Relaxed structures: amorphous SiO2/HfO2 with an oxide layer of 75% Nd and 25% Ge

Each slab has the added oxide between SiO2 below and HfO2 above. Learned potentials melted, quenched and relaxed it. DFT then relaxed only its middle, for up to 12 steps.

A slab (Ge2Hf24Nd6O109Si24), relaxed in r2SCAN:
165
Lattice="10.5 0 0 0 10.5 0 0 0 29" pbc="T T F"
O 6.674 5.241 5.135
O 9.338 4.465 5.276
O 5.724 2.921 5.379
O 8.583 6.984 5.365
O 5.652 0.36 5.509
O 3.814 4.537 5.59
O 0.122 8.522 5.607
O 7.84 9.416 5.603
O 0.932 2.723 5.652
O 1.144 0.239 5.85
Si 5.435 4.437 5.834
Si 8.158 5.497 5.765
O 5.369 8.294 5.755
O 3.397 1.702 5.942
O 3.029 6.829 5.971
Si 9.041 8.372 6.021
Si 5.002 1.686 6.125
Si 0.051 3.935 6.23
Si 6.322 9.556 6.169
Si 1.845 1.586 6.352
O 1.177 5.092 6.452
O 2.973 9.179 6.496
Si 1.333 9.261 6.454
Si 2.759 5.348 6.553
Si 4.019 7.942 6.587
O 5.596 4.886 7.396
O 8.157 5.403 7.392
O 9.838 3.473 7.624
O 8.956 8.503 7.643
O 5.412 1.902 7.671
O 6.14 9.698 7.787
O 1.737 1.59 7.972
O 4.577 7.365 8.024
O 0.969 8.95 8.01
O 3.217 5.222 8.136
Si 8.679 4.283 8.443
Si 4.744 5.787 8.449
O 9.903 0.354 8.705
Si 9.995 9.21 8.655
O 7.448 3.324 8.901
Si 6.249 2.238 9.032
Si 0.751 1.175 9.182
Si 6.024 9.866 9.391
O 6.822 0.807 9.618
O 9.212 4.934 9.784
O 5.443 5.831 9.866
O 6.479 8.433 10.033
O 5.25 2.969 10.083
O 9.862 8.591 10.123
O 4.602 10.162 10.131
O 1.618 0.187 10.157
O 0.434 2.441 10.177
Si 5.786 7.159 10.813
O 2.826 3.45 11.022
Si 1.345 2.905 11.473
Si 4.392 3.009 11.456
O 4.427 7.374 11.607
O 7.044 6.529 11.664
Si 10.264 8.375 11.661
Si 1.692 0.07 11.762
Si 4.526 10.415 11.764
Nd 8.867 4.254 11.86
O 4.35 1.519 12.015
O 0.717 7.138 11.98
Nd 2.807 5.886 12.08
O 0.641 4.119 12.216
O 0.434 9.728 12.325
O 3.042 9.87 12.252
O 1.492 1.563 12.419
O 4.761 4.119 12.556
O 8.921 8.289 12.59
O 5.751 9.885 12.594
Si 7.843 7.104 12.947
O 8.796 5.881 13.388
O 7.896 2.916 13.602
O 2.23 6.287 14.143
O 6.903 7.628 14.098
Nd 0.144 7.021 14.478
O 8.972 0.599 14.68
Si 8.729 2.203 14.81
Nd 5.814 3.735 14.797
Nd 6.315 10.276 14.754
O 10.24 2.817 14.995
O 5.328 1.682 15.086
Nd 0.785 0.384 15.272
O 4.723 5.95 15.264
O 1.543 8.603 15.396
Hf 3.179 7.265 15.719
O 4.739 8.541 15.681
Hf 6.234 7.116 15.917
O 7.306 5.38 16.04
O 2.024 2.26 16.077
O 10.022 5.493 16.092
O 7.863 2.463 16.188
Hf 0.82 3.961 16.327
O 7.463 8.825 16.341
O 2.19 5.545 16.602
O 1.089 0.281 17.541
Hf 8.511 5.422 17.596
O 3.995 0.359 17.73
O 4.38 4.059 17.743
O 9.833 3.595 17.774
O 3.833 6.956 17.821
Hf 2.537 1.65 17.938
O 8.919 0.192 18.012
O 6.801 6.884 18.144
O 9.505 7.249 18.072
Hf 8.157 2.115 18.16
O 1.937 3.693 18.226
Ge 3.022 5.298 18.208
Hf 8.055 8.755 18.211
O 7.274 4.034 18.622
O 6.385 1.672 18.939
O 6.315 9.155 19.122
Hf 5.407 3.552 19.322
O 1.446 5.741 19.329
Hf 5.103 7.418 19.341
Hf 0.095 10.44 19.328
Hf 5.005 0.185 19.353
O 0.987 8.619 19.375
Ge 0.181 7.046 19.541
O 1.244 1.728 19.595
Hf 0.366 3.623 19.554
O 3.989 2.04 19.812
O 4.204 5.436 19.821
O 9.493 5.488 19.837
O 9.269 2.148 19.872
O 3.956 8.951 19.909
O 9.075 9.081 19.971
O 5.19 0.218 21.506
O 10.441 0.227 21.511
O 5.184 3.722 21.501
O 10.435 3.736 21.508
O 5.191 7.217 21.509
O 10.443 7.241 21.518
O 2.66 0.225 21.703
O 7.91 0.226 21.707
O 2.655 3.725 21.694
O 7.907 3.731 21.701
O 2.661 7.228 21.706
O 7.913 7.23 21.713
Hf 3.771 1.976 21.983
Hf 9.02 1.98 21.988
Hf 3.775 5.474 21.984
Hf 9.025 5.48 21.997
Hf 3.776 8.975 21.99
Hf 9.029 8.98 22.002
Hf 1.187 0.229 23.096
Hf 6.436 0.223 23.094
Hf 1.187 3.728 23.091
Hf 6.433 3.724 23.089
Hf 1.193 7.23 23.101
Hf 6.438 7.223 23.098
O 2.33 1.979 23.513
O 5.136 1.975 23.46
O 7.578 1.976 23.513
O 10.387 1.987 23.462
O 2.337 5.474 23.512
O 5.14 5.467 23.463
O 7.583 5.473 23.522
O 10.394 5.484 23.471
O 2.336 8.98 23.518
O 5.141 8.972 23.467
O 7.582 8.976 23.524
O 10.393 8.988 23.482

A slab (Ge2Hf24Nd6O109Si24), relaxed in r2SCAN:
165
Lattice="10.5 0 0 0 10.5 0 0 0 29" pbc="T T F"
O 9.456 5.36 5.109
O 6.75 5.894 5.13
O 4.896 7.964 5.105
O 4.37 0.25 5.405
O 0.571 7.324 5.405
O 1.628 4.806 5.491
O 2.514 9.02 5.506
O 4.18 5.397 5.563
Si 5.356 6.507 5.724
O 3.513 2.834 5.85
Si 0.357 5.767 5.844
Si 4.083 9.208 5.829
O 6.089 2.103 5.872
Si 8.049 5.33 5.936
O 0.042 10.028 5.859
Si 1.043 8.726 6.066
Si 4.574 1.642 6.223
Si 3.06 4.377 6.164
O 7.927 3.803 6.444
O 8.487 1.21 6.641
Si 7.349 2.369 6.852
Si 9.803 0.37 7.063
O 8.207 6.273 7.256
O 5.62 6.753 7.306
O 4.476 9.098 7.41
O 0.142 5.611 7.465
O 1.114 8.47 7.658
O 4.504 1.344 7.828
O 0.369 1.413 7.768
O 2.906 4.525 7.787
Si 4.758 7.742 8.244
O 9.441 9.755 8.192
O 6.78 2.412 8.388
Si 9.351 6.058 8.37
O 3.315 7.041 8.41
Si 5.228 2.534 8.846
Si 0.017 8.71 8.816
Si 3.62 5.308 8.922
O 4.897 4.166 8.964
O 9.617 7.416 9.173
Si 0.211 1.918 9.323
O 8.918 4.926 9.414
O 0.68 3.445 9.676
O 5.392 8.249 9.697
O 9.153 2.224 9.763
O 0.936 8.837 10.127
O 5.048 1.951 10.325
Si 9.626 3.752 10.277
O 2.823 5.325 10.303
O 0.843 0.888 10.431
Si 5.629 8.963 11.159
O 7.097 9.705 11.157
O 5.136 5.819 11.377
Si 3.577 6.041 11.548
O 3.063 7.677 11.492
Si 1.539 8.22 11.468
O 4.543 10.185 11.557
Si 4.624 1.325 11.719
O 9.45 4.028 11.818
Si 0.526 0.313 11.903
O 9.511 10.291 12.039
O 3.152 1.856 12.162
O 0.621 7.118 12.189
O 8.483 7.867 12.411
Si 8.145 9.471 12.362
O 1.57 9.605 12.376
O 5.609 8.103 12.535
O 5.648 1.709 12.899
O 2.87 5.557 12.869
Nd 6.785 5.793 12.933
O 0.776 1.408 13.102
Ge 9.854 7.223 13.376
Si 2.361 1.765 13.585
O 7.49 3.43 13.764
O 5.101 4.237 13.784
O 9.1 5.761 13.919
Nd 3.763 8.94 13.866
O 7.678 9.932 13.857
Si 6.002 2.873 14.003
Nd 9.787 3.377 14.011
O 2.123 3.147 14.365
O 3.013 0.639 14.514
Hf 3.213 4.849 14.638
O 10.107 8.126 14.824
O 6.886 7.287 15.049
O 4.037 6.929 15.086
Ge 7.007 9.069 15.238
O 1.619 5.784 15.382
O 5.649 2.286 15.479
O 5.361 9.509 15.589
O 2.212 8.954 15.822
O 9.612 1.739 15.911
O 9.76 4.373 16.066
Nd 10.467 10.158 16.23
Nd 8.97 6.391 16.29
O 4.315 4.804 16.401
O 6.887 4.986 16.38
Hf 5.478 6.487 16.505
O 8.211 9.191 16.542
Hf 2.228 7.173 16.568
Nd 3.639 0.434 16.919
Hf 5.752 3.474 17.113
Hf 9.268 3.085 17.392
O 1.515 0.458 17.725
O 0.503 6.999 17.69
O 3.921 7.113 17.761
O 7.347 2.406 17.863
O 4.052 2.562 17.87
O 7.123 7.141 17.868
O 0.383 2.782 18.338
Hf 8.2 8.852 18.629
O 9.704 10.136 18.565
O 9.006 5.04 18.768
O 3.924 9.742 18.782
O 5.677 4.709 18.924
O 6.808 10.057 19.085
Hf 0.547 1.151 19.349
O 2.128 4.833 19.284
Hf 7.222 5.888 19.511
Hf 0.564 5.995 19.456
Hf 3.893 8.051 19.542
Hf 7.194 1.375 19.613
Hf 3.647 3.461 19.572
O 8.908 7.416 19.949
O 9.084 1.929 20.026
O 1.976 7.455 20.017
O 2.249 2.13 20.073
O 5.512 2.292 20.092
O 5.716 7.357 20.076
O 0.334 0.777 21.668
O 3.844 0.777 21.669
O 7.335 0.776 21.672
O 0.334 6.028 21.668
O 3.841 6.029 21.67
O 7.335 6.025 21.672
O 0.334 3.301 21.861
O 3.836 3.303 21.863
O 7.333 3.301 21.868
O 0.336 8.552 21.86
O 3.838 8.553 21.864
O 7.337 8.551 21.866
Hf 2.086 2.188 22.152
Hf 5.585 2.185 22.157
Hf 9.084 2.186 22.155
Hf 2.087 7.438 22.152
Hf 5.587 7.436 22.156
Hf 9.085 7.437 22.154
Hf 0.335 4.772 23.25
Hf 3.836 4.772 23.252
Hf 7.335 4.771 23.255
Hf 0.338 10.022 23.25
Hf 3.839 10.022 23.253
Hf 7.338 10.021 23.255
O 2.087 0.815 23.62
O 5.586 0.812 23.631
O 9.086 0.814 23.627
O 2.085 6.064 23.622
O 5.585 6.062 23.629
O 9.084 6.064 23.626
O 2.084 3.624 23.676
O 5.583 3.621 23.682
O 9.086 3.624 23.679
O 2.087 8.874 23.677
O 5.587 8.871 23.681
O 9.089 8.874 23.678

A slab (Ge2Hf24Nd6O109Si24), relaxed in r2SCAN:
165
Lattice="10.5 0 0 0 10.5 0 0 0 29" pbc="T T F"
O 3.771 7.743 5.037
O 9.585 5.311 5.14
O 9.933 0.17 5.315
O 9.465 2.635 5.263
O 1.26 6.575 5.314
O 5.697 9.625 5.317
O 1.648 9.165 5.415
O 7.476 1.032 5.678
Si 2.315 7.725 5.733
O 9.752 8.157 5.693
O 6.062 6.858 5.808
Si 5.131 8.196 5.824
Si 10.224 6.617 5.878
Si 9.016 1.282 6.031
O 4.958 1.707 6.014
Si 0.182 9.459 6.031
Si 6.038 0.501 6.14
Si 9.757 3.975 6.068
O 5.662 4.224 6.382
O 0.708 3.971 6.785
Si 4.71 3.021 6.952
O 3.136 3.356 6.98
Si 5.891 5.716 6.982
O 8.655 4.036 7.257
O 2.402 7.455 7.343
O 9.818 6.382 7.45
O 4.741 8.423 7.394
O 0.458 9.829 7.606
O 6.136 0.165 7.7
O 9.345 1.273 7.652
Si 1.774 3.389 7.851
O 4.539 5.926 7.874
O 7.151 5.95 7.971
Si 8.667 5.42 8.091
Si 3.788 7.325 8.15
O 1.317 1.88 8.282
Si 0.189 0.711 8.44
O 5.104 2.772 8.496
O 1.973 4.234 9.182
Si 6.312 0.113 9.339
O 9.092 5.037 9.58
O 3.588 7.831 9.648
O 6.668 1.603 9.945
O 4.889 10.103 9.905
O 10.416 0.41 9.988
Si 5.558 2.757 10.011
O 7.404 9.753 10.232
O 2.375 10.165 10.355
O 5.948 4.263 10.513
Si 3.667 9.226 10.475
Si 2.091 4.74 10.694
O 3.535 5.47 10.809
O 0.811 5.623 11.003
O 4.41 2.241 11.078
Si 9.675 5.356 11.052
Si 0.919 10.184 11.092
O 0.546 8.613 11.248
O 9.059 6.8 11.43
Si 4.996 5.194 11.465
O 2.17 3.497 11.797
O 5.723 6.549 11.91
Si 7.59 9.928 11.874
O 9.4 4.15 12.047
O 3.805 8.755 12.031
Si 9.915 7.943 12.201
Si 3.615 2.948 12.301
O 0.83 0.546 12.413
O 7.726 0.954 12.422
O 8.87 9.159 12.465
O 4.61 4.2 12.73
O 6.311 9.304 12.69
Ge 5.179 7.98 12.801
Nd 9.799 2.149 12.907
O 0.017 7.294 13.52
O 3.562 1.987 13.604
Nd 6.32 1.833 14.115
O 4.725 7.538 14.406
O 8.382 2.533 14.712
O 0.85 2.248 14.853
Ge 2.567 2.474 15.07
O 5.948 3.876 15.258
O 3.002 4.141 15.261
Nd 0.986 6.98 15.424
O 1.389 9.202 15.504
O 5.775 0.192 15.58
Nd 3.665 9.229 15.79
Hf 4.623 5.238 15.887
Nd 8.096 4.308 16.107
O 2.957 1.175 16.2
O 3.201 6.79 16.408
Nd 0.363 0.591 16.454
O 9.68 6.075 16.551
O 6.419 5.963 16.864
O 8.277 1.054 17.33
Hf 6.441 0.13 17.433
O 4.229 4.638 17.728
O 7.289 8.842 17.745
O 4.531 9.874 17.936
O 1.709 10.138 17.963
O 1.38 2.261 18.148
O 1.27 5.083 18.092
O 1.229 7.616 18.19
O 4.972 1.966 18.294
O 8.404 3.543 18.273
Si 6.394 6.505 18.404
Hf 3.088 1.111 18.455
Hf 2.954 6.263 18.457
Hf 10.188 6.346 18.46
O 4.913 7.255 18.472
O 8.051 6.549 18.846
Hf 8.493 1.53 19.256
O 9.763 10.275 19.319
Hf 4.765 3.61 19.505
O 6.154 5.228 19.486
O 7.04 0.113 19.588
Hf 1.256 3.667 19.597
Hf 8.179 8.854 19.577
Hf 1.199 9.174 19.61
Hf 4.609 8.896 19.737
Hf 8.057 4.527 19.933
O 3.052 4.883 19.914
O 10.046 5.022 19.959
O 3.035 10.251 20.039
O 3.056 2.436 20.104
O 2.964 7.723 20.073
O 10.008 7.833 20.084
O 10.02 2.451 20.215
O 6.78 2.771 20.165
O 6.451 7.952 20.244
O 1.277 3.725 21.809
O 4.783 3.724 21.803
O 8.281 3.726 21.806
O 1.282 8.976 21.819
O 4.784 8.977 21.819
O 8.285 8.979 21.82
O 1.281 1.198 22.006
O 4.782 1.197 22.006
O 8.282 1.198 22.013
O 1.283 6.45 22.007
O 4.783 6.451 22.002
O 8.282 6.453 22.008
Hf 3.032 2.315 22.289
Hf 6.532 2.313 22.291
Hf 10.031 2.316 22.295
Hf 3.033 7.567 22.3
Hf 6.532 7.568 22.299
Hf 10.033 7.569 22.301
Hf 1.282 4.979 23.393
Hf 4.782 4.978 23.387
Hf 8.28 4.977 23.391
Hf 1.282 10.232 23.402
Hf 4.781 10.232 23.402
Hf 8.282 10.23 23.406
O 3.032 0.882 23.823
O 6.528 0.879 23.827
O 10.033 0.881 23.827
O 3.033 3.686 23.758
O 6.531 3.684 23.76
O 10.028 3.685 23.766
O 3.034 6.126 23.821
O 6.53 6.125 23.82
O 10.032 6.126 23.821
O 3.032 8.938 23.773
O 6.533 8.936 23.775
O 10.035 8.938 23.776

A slab (Ge2Hf24Nd6O109Si24), relaxed in r2SCAN:
165
Lattice="10.5 0 0 0 10.5 0 0 0 29" pbc="T T F"
O 0.125 0.099 5.087
O 0.422 7.996 5.145
O 2.744 9.601 5.294
O 8.546 9.056 5.391
O 8.246 1.367 5.512
Si 1.164 9.407 5.553
O 7.656 3.997 5.696
O 8.871 6.288 5.654
Si 9.131 0.048 5.794
Si 9.46 7.758 5.875
O 4.395 0.877 6.244
O 6.388 6.367 6.231
O 4.925 8.612 6.309
Si 7.702 5.45 6.43
Si 7.792 2.586 6.501
Si 3.871 9.848 6.479
O 3.899 6.18 6.951
Si 5.206 7.167 6.992
O 3.931 3.467 7.055
O 6.352 2.299 7.155
O 1.158 9.436 7.164
Si 4.771 2.083 7.287
O 9.299 10.493 7.423
O 9.624 7.905 7.51
O 8.867 2.793 7.712
Si 3.706 4.853 7.887
O 7.91 5.144 8.036
Si 10.282 9.322 7.971
O 3.472 9.816 8.067
O 2.251 5.004 8.586
O 5.641 7.363 8.557
O 4.45 1.598 8.8
Si 8.786 3.986 8.823
O 10.324 4.516 9.075
O 4.808 4.676 9.082
Si 4.216 0.092 9.261
O 5.654 9.926 9.425
O 0.015 9.613 9.497
O 1.606 2.438 9.602
Si 1.307 4.083 9.611
Si 5.94 8.372 9.831
O 7.48 8.328 10.24
O 8.178 3.817 10.268
O 3.148 0.245 10.456
Si 5.086 5.092 10.627
Nd 8.492 6.474 10.695
Si 2.063 1.377 10.783
O 6.386 5.96 10.835
O 4.809 8.249 11.025
Si 10.057 10.129 10.955
O 8.845 0.604 11.149
O 3.759 5.905 11.116
O 1.301 4.369 11.234
O 0.872 0.505 11.519
O 5.184 3.785 11.646
O 2.157 7.843 11.746
O 10.085 8.661 11.688
Si 3.722 7.352 11.872
O 2.613 2.263 12.033
Nd 7.806 2.359 12.064
O 6.032 1.046 12.357
Si 1.814 3.6 12.606
Si 0.768 7.943 12.569
O 0.115 6.446 12.79
O 8.091 6.83 12.976
Ge 4.678 4.015 13.336
O 8.953 4.36 13.325
O 2.961 4.479 13.369
O 4.228 7.357 13.379
Si 9.259 5.928 13.626
O 3.832 0.075 13.716
Si 5.165 0.961 13.687
O 0.78 2.939 13.66
Nd 6.326 7.997 13.844
O 5.963 5.061 13.941
O 0.918 8.834 13.899
Nd 1.735 0.553 14.029
O 4.782 2.491 14.191
O 8.36 9.357 14.321
O 8.486 1.625 14.383
O 6.171 0.203 14.8
Si 7.824 0.246 14.964
O 9.541 6.068 15.201
Nd 9.618 3.536 15.351
Si 5.929 5.204 15.622
O 4.272 4.986 15.652
Nd 10.021 8.451 15.811
O 6.428 6.76 15.893
O 1.616 4.039 16.148
O 6.921 4.006 16.122
Ge 2.672 5.459 16.1
O 1.06 0.194 16.18
O 1.728 6.905 16.261
O 8.093 0.023 16.538
O 8.521 8.212 17.737
O 5.615 1.926 17.869
O 3.017 5.437 17.936
O 5.631 5.364 17.891
O 0.48 8.721 17.904
O 5.877 8.973 17.921
O 2.861 1.797 17.966
O 8.117 2.052 18.006
O 8.164 5.376 18.023
Hf 1.672 0.016 18.09
Hf 6.814 0.316 18.093
Hf 1.796 3.557 18.148
Hf 6.833 7.121 18.061
O 2.955 8.876 18.085
Hf 6.867 3.678 18.204
O 0.227 2.447 18.272
Hf 1.645 7.106 18.437
O 0.559 5.18 18.539
Hf 9.495 8.816 19.405
O 0.126 0.116 19.451
Hf 9.365 1.757 19.51
Hf 4.269 1.855 19.477
Hf 4.373 5.4 19.521
Hf 4.391 8.951 19.49
Hf 9.385 5.544 19.562
O 5.438 7.151 19.64
O 5.433 0.198 19.728
O 5.467 3.642 19.75
O 8.105 0.051 19.766
O 2.874 3.655 19.916
O 0.155 7.218 19.856
O 2.915 0.156 19.965
O 8.396 3.663 19.968
O 2.937 7.068 19.986
O 8.083 7.165 19.973
O 4.062 1.886 21.619
O 9.315 1.887 21.63
O 4.063 5.393 21.624
O 9.314 5.39 21.631
O 4.062 8.886 21.621
O 9.315 8.884 21.63
O 1.536 1.886 21.817
O 6.787 1.887 21.82
O 1.533 5.39 21.811
O 6.788 5.388 21.821
O 1.532 8.884 21.817
O 6.787 8.888 21.823
Hf 2.65 0.135 22.1
Hf 7.903 0.138 22.113
Hf 2.652 3.639 22.098
Hf 7.905 3.637 22.111
Hf 2.653 7.137 22.103
Hf 7.905 7.139 22.114
Hf 0.07 1.886 23.211
Hf 5.313 1.886 23.205
Hf 0.071 5.386 23.212
Hf 5.316 5.388 23.208
Hf 0.068 8.885 23.215
Hf 5.312 8.887 23.209
O 1.218 0.134 23.634
O 4.019 0.139 23.573
O 6.461 0.138 23.636
O 9.275 0.139 23.584
O 1.217 3.639 23.628
O 4.02 3.638 23.573
O 6.461 3.637 23.632
O 9.274 3.637 23.585
O 1.217 7.132 23.635
O 4.018 7.146 23.582
O 6.46 7.136 23.636
O 9.272 7.143 23.591

A slab (Ge2Hf24Nd6O109Si24), relaxed in r2SCAN:
165
Lattice="10.5 0 0 0 10.5 0 0 0 29" pbc="T T F"
O 7.008 1.477 5.056
O 7.602 4.289 5.089
O 7.91 9.407 5.142
O 3.692 1.853 5.257
O 8.846 6.849 5.315
O 3.615 4.779 5.357
O 2.352 7.379 5.432
O 5.194 10.15 5.46
O 0.074 8.82 5.665
Si 6.789 10.482 5.701
Si 7.038 2.917 5.826
O 2.514 9.981 5.758
Si 9.007 8.393 5.867
Si 3.836 0.393 6.01
Si 3.943 3.288 6.011
Si 7.943 5.652 5.962
Si 2.973 6.073 6.179
Si 1.629 8.667 6.153
O 6.534 6.389 6.274
O 5.534 3.272 6.367
O 1.665 5.462 6.931
O 8.116 2.613 6.992
O 2.869 3.189 7.241
O 4.109 6.675 7.185
O 8.678 5.124 7.326
O 6.96 10.434 7.322
O 0.127 3.354 7.544
O 8.649 8.45 7.466
O 3.984 0.674 7.616
Si 5.672 6.67 7.605
Si 1.584 4.051 7.709
Si 9.042 3.619 7.84
O 1.655 8.47 7.779
Si 7.398 9.168 8.242
O 6.181 8.06 8.301
O 5.913 5.393 8.573
Si 3.728 0.654 9.201
O 1.599 4.333 9.299
Si 1.522 9.064 9.276
O 8.748 3.356 9.4
O 2.289 10.468 9.422
O 3.555 2.195 9.62
O 10.479 9.369 9.571
O 7.883 9.703 9.671
O 3.769 6.03 9.955
Si 5.278 5.424 10.068
O 4.847 0.045 10.213
O 2.186 8.07 10.361
Si 9.28 9.995 10.443
O 5.183 3.933 10.64
O 9.532 1.085 10.665
Si 9.096 2.675 10.847
Si 1.283 4.306 10.867
Si 3.955 2.958 10.957
Si 2.776 6.747 11.038
O 6.094 6.228 11.205
O 10.472 3.492 11.312
O 1.474 5.828 11.402
O 2.528 3.505 11.557
O 5.512 8.643 11.771
O 9.255 9.121 11.798
Si 4.815 10.112 11.823
O 7.933 2.805 11.901
O 4.407 2.113 12.205
Si 5.38 7.165 12.341
O 3.739 6.888 12.359
O 3.335 10.113 12.41
O 5.937 0.322 12.848
Nd 2.268 1.459 13.12
Nd 6.271 2.783 13.408
Si 9.152 8.817 13.366
O 6.161 6.95 13.75
O 9.178 7.164 13.768
O 7.703 9.217 13.882
O 4.479 4.781 14.106
O 10.427 9.412 14.128
O 1.532 4.34 14.261
Si 6.509 10.218 14.282
O 7.443 4.632 14.361
Ge 7.723 6.352 14.411
O 0.428 1.701 14.471
Ge 2.92 5.298 14.697
O 7.178 1.06 14.924
O 3.503 1.61 14.935
O 2.583 6.973 15.18
O 5.392 9.515 15.169
Hf 0.345 3.437 15.709
Hf 0.002 0.266 15.841
Nd 0.309 7.476 15.81
O 5.688 2.841 16.066
Nd 5.709 5.115 16.107
O 7.639 6.559 16.159
O 1.533 9.572 16.19
O 9.276 2.255 16.346
O 9.079 9.341 16.262
O 3.282 4.704 16.391
Nd 3.678 8.912 16.415
O 10.213 5.205 16.47
Hf 3.636 2.393 16.638
Hf 7.396 1.948 16.822
O 1.621 2.503 16.836
O 3.93 0.629 17.68
O 4.851 7.014 17.735
O 10.226 0.349 17.961
O 7.322 0.428 18.015
O 10.045 7.697 18.076
O 7.327 3.529 18.223
O 4.643 3.993 18.19
Hf 8.63 9.429 18.156
Hf 3.298 5.654 18.27
Nd 8.715 5.741 18.281
O 2.165 7.301 18.299
O 1.699 4.621 18.719
O 7.379 7.989 18.75
Hf 3.716 0.424 19.621
Hf 5.924 3.859 19.632
Hf 5.719 7.396 19.561
Hf 0.756 7.698 19.631
O 1.973 9.68 19.62
Hf 0.495 0.537 19.701
O 2.139 1.844 19.669
O 6.804 5.658 19.748
O 4.296 5.759 20.114
O 10.293 5.887 20.134
O 4.713 9.191 20.079
O 9.858 9.304 20.111
O 4.776 2.156 20.192
O 10.178 2.398 20.18
Hf 1.338 3.562 20.2
O 2.985 0.505 21.791
O 8.235 0.488 21.79
O 2.986 3.999 21.784
O 8.235 3.989 21.785
O 2.985 7.507 21.788
O 8.235 7.492 21.788
O 0.264 0.498 21.986
O 5.514 0.496 21.984
O 0.264 3.996 21.986
O 5.514 3.996 21.98
O 0.262 7.501 21.988
O 5.514 7.499 21.982
Hf 4.399 2.247 22.269
Hf 9.65 2.245 22.272
Hf 4.402 5.748 22.266
Hf 9.652 5.745 22.271
Hf 4.398 9.248 22.273
Hf 9.648 9.248 22.275
Hf 1.735 0.501 23.378
Hf 6.984 0.491 23.375
Hf 1.74 3.998 23.373
Hf 6.987 3.991 23.37
Hf 1.737 7.502 23.375
Hf 6.985 7.492 23.373
O 8.279 2.24 23.743
O 3.033 2.254 23.746
O 8.284 5.735 23.743
O 3.035 5.751 23.738
O 8.279 9.236 23.749
O 3.03 9.252 23.748
O 5.838 2.244 23.797
O 0.589 2.25 23.802
O 5.842 5.745 23.794
O 0.595 5.75 23.797
O 5.837 9.244 23.801
O 0.588 9.253 23.804
